Relaxed structures: Im-3m V(100) on Fm-3m Ir2P(100)

9 cells of V(100) on 5 of Ir2P(100), with [010] along [01-3]; the film is strained by −2.1% and −2.1% in the plane and +2.2% along its normal. The learned potential PET-MAD placed the film on the substrate, for up to three pairs of terminations. DFT then relaxed up to 6 Å on each side of the interface, with the rest of the substrate held and the rest of the film rigid, and the same atoms of each slab alone.

The interface (Ir50P25V72), relaxed in r2SCAN+rVV10:
147
Lattice="3.911 7.822 0 -7.822 3.911 0 0 0 38.4" pbc="T T F"
P -1.955 1.954 6.842
P -5.866 5.864 6.842
P -1.955 5.864 6.842
P 1.956 5.864 6.842
P -1.955 9.775 6.842
Ir -3.909 1.953 8.089
Ir 0.002 1.954 8.089
Ir -5.864 3.909 8.088
Ir -1.953 3.909 8.088
Ir -3.909 5.864 8.089
Ir 0.002 5.864 8.089
Ir -5.864 7.82 8.088
Ir -1.953 7.82 8.088
Ir 1.958 7.82 8.088
Ir -3.909 9.775 8.089
P -7.82 3.911 9.471
P -3.909 3.911 9.471
P 0.002 3.911 9.471
P -3.909 7.822 9.471
P 0.002 7.822 9.471
Ir -3.909 1.955 10.854
Ir 0.002 1.955 10.854
Ir -5.864 3.91 10.854
Ir -1.953 3.91 10.854
Ir -3.909 5.866 10.854
Ir 0.002 5.866 10.854
Ir -5.864 7.821 10.854
Ir -1.953 7.821 10.854
Ir 1.958 7.821 10.854
Ir -3.909 9.777 10.854
P -1.956 1.956 12.225
P -5.867 5.867 12.225
P -1.956 5.867 12.225
P 1.956 5.867 12.225
P -1.956 9.777 12.225
Ir -3.911 1.956 13.607
Ir 0 1.956 13.607
Ir -5.867 3.911 13.607
Ir -1.955 3.911 13.607
Ir 1.956 3.911 13.607
Ir -3.911 5.867 13.607
Ir 0 5.867 13.607
Ir -1.955 7.822 13.607
Ir 1.956 7.822 13.607
Ir -3.911 9.777 13.607
P -0.014 0.009 14.986
P -3.897 3.902 14.986
P -0.009 3.897 14.986
P -3.911 7.822 14.966
P 0.009 7.836 14.986
Ir -5.867 3.911 16.322
Ir 1.956 3.924 16.348
Ir -3.924 5.868 16.348
Ir 0 5.867 16.322
Ir -1.957 7.81 16.348
Ir -3.898 9.777 16.348
Ir -0.009 1.963 16.445
Ir -1.963 3.903 16.444
Ir 1.963 7.831 16.444
Ir 0.009 9.77 16.444
P -1.973 5.848 17.698
P -5.885 5.884 17.698
P 1.973 5.886 17.698
P -1.937 9.761 17.698
P -1.956 1.956 17.857
Ir -5.867 3.912 19.037
Ir 0 5.867 19.037
Ir 1.949 3.986 19.111
Ir -3.985 5.861 19.111
Ir -1.949 7.749 19.111
Ir -3.837 9.785 19.111
Ir 0.033 2.072 19.36
Ir -2.072 3.944 19.359
Ir 2.072 7.79 19.36
Ir -0.033 9.662 19.36
V -4.225 3.855 20.812
V -7.508 3.968 20.812
V -0.056 4.226 20.811
V 0.057 7.509 20.812
V -1.955 1.956 20.962
V 2.64 5.555 21.096
V -2.638 6.178 21.094
V -5.556 6.55 21.095
V -2.266 9.095 21.095
V 0.103 2.308 22.467
V -2.305 4.014 22.466
V 2.308 7.721 22.467
V -0.101 9.428 22.466
V -3.91 7.823 22.701
V 1.187 5.034 22.775
V -5.03 5.099 22.775
V -1.186 6.703 22.775
V -2.788 10.547 22.775
V -1.953 1.958 23.933
V -4.469 3.32 24.164
V -7.259 4.507 24.163
V -0.592 4.474 24.164
V -3.122 5.904 24.172
V -5.83 7.037 24.173
V 0.596 7.265 24.164
V -1.988 8.611 24.172
V -4.696 9.745 24.172
V 0.012 2.541 25.635
V -2.535 3.923 25.635
V 2.541 7.816 25.635
V -0.006 9.198 25.635
V -5.174 5.213 25.658
V 1.302 5.18 25.659
V -1.296 6.559 25.658
V -3.908 7.825 25.7
V -2.642 10.437 25.658
V -1.953 1.958 27.16
V -4.56 3.261 27.16
V -7.167 4.565 27.16
V -0.649 4.565 27.16
V -3.256 5.869 27.16
V -5.864 7.172 27.16
V 0.655 7.172 27.16
V -1.953 8.476 27.16
V -4.56 9.78 27.16
V 0.002 2.607 28.713
V -2.605 3.911 28.713
V -5.213 5.215 28.713
V 1.306 5.215 28.713
V -1.302 6.519 28.713
V -3.909 7.822 28.713
V 2.609 7.822 28.713
V 0.002 9.126 28.713
V -2.605 10.43 28.713
V -1.954 1.952 30.233
V -4.561 3.255 30.233
V -7.169 4.559 30.233
V -0.65 4.559 30.233
V -3.258 5.863 30.233
V -5.865 7.166 30.233
V 0.654 7.166 30.233
V -1.954 8.47 30.233
V -4.561 9.774 30.233
V -0.002 2.599 31.619
V -2.609 3.902 31.619
V -5.216 5.206 31.619
V 1.302 5.206 31.619
V -1.305 6.509 31.619
V -3.913 7.813 31.619
V 2.606 7.813 31.619
V -0.002 9.117 31.619
V -2.609 10.42 31.619

The strained slab of Im-3m V(100) alone (V72), relaxed in r2SCAN+rVV10:
72
Lattice="3.911 7.822 0 -7.822 3.911 0 0 0 24" pbc="T T F"
V -1.951 1.955 6.822
V -4.558 3.258 6.822
V -7.165 4.562 6.822
V -0.647 4.562 6.822
V -3.254 5.866 6.822
V -5.862 7.169 6.822
V 0.657 7.169 6.822
V -1.951 8.473 6.822
V -4.558 9.777 6.822
V 0.007 2.611 8.189
V -2.6 3.915 8.189
V -5.207 5.219 8.189
V 1.311 5.219 8.189
V -1.297 6.522 8.189
V -3.904 7.826 8.189
V 2.615 7.826 8.189
V 0.007 9.13 8.189
V -2.6 10.433 8.189
V -1.947 1.961 9.687
V -4.555 3.265 9.687
V -7.162 4.569 9.687
V -0.644 4.569 9.687
V -3.251 5.872 9.687
V -5.858 7.176 9.687
V 0.66 7.176 9.687
V -1.947 8.479 9.687
V -4.555 9.783 9.687
V 0.009 2.615 11.254
V -2.598 3.919 11.254
V -5.205 5.223 11.254
V 1.313 5.223 11.254
V -1.294 6.526 11.254
V -3.902 7.83 11.254
V 2.617 7.83 11.254
V 0.009 9.134 11.254
V -2.598 10.437 11.254
V -1.946 1.965 12.739
V -4.553 3.268 12.739
V -7.16 4.572 12.739
V -0.642 4.572 12.739
V -3.249 5.876 12.739
V -5.857 7.179 12.739
V 0.662 7.179 12.739
V -1.946 8.483 12.739
V -4.553 9.787 12.739
V 0.009 2.614 14.292
V -2.598 3.918 14.292
V -5.206 5.222 14.292
V 1.313 5.222 14.292
V -1.294 6.525 14.292
V -3.902 7.829 14.292
V 2.617 7.829 14.292
V 0.009 9.133 14.292
V -2.598 10.436 14.292
V -1.947 1.959 15.812
V -4.554 3.262 15.812
V -7.161 4.566 15.812
V -0.643 4.566 15.812
V -3.25 5.87 15.812
V -5.858 7.173 15.812
V 0.661 7.173 15.812
V -1.947 8.477 15.812
V -4.554 9.781 15.812
V 0.005 2.605 17.198
V -2.602 3.909 17.198
V -5.209 5.213 17.198
V 1.309 5.213 17.198
V -1.298 6.516 17.198
V -3.905 7.82 17.198
V 2.613 7.82 17.198
V 0.006 9.124 17.198
V -2.602 10.427 17.198
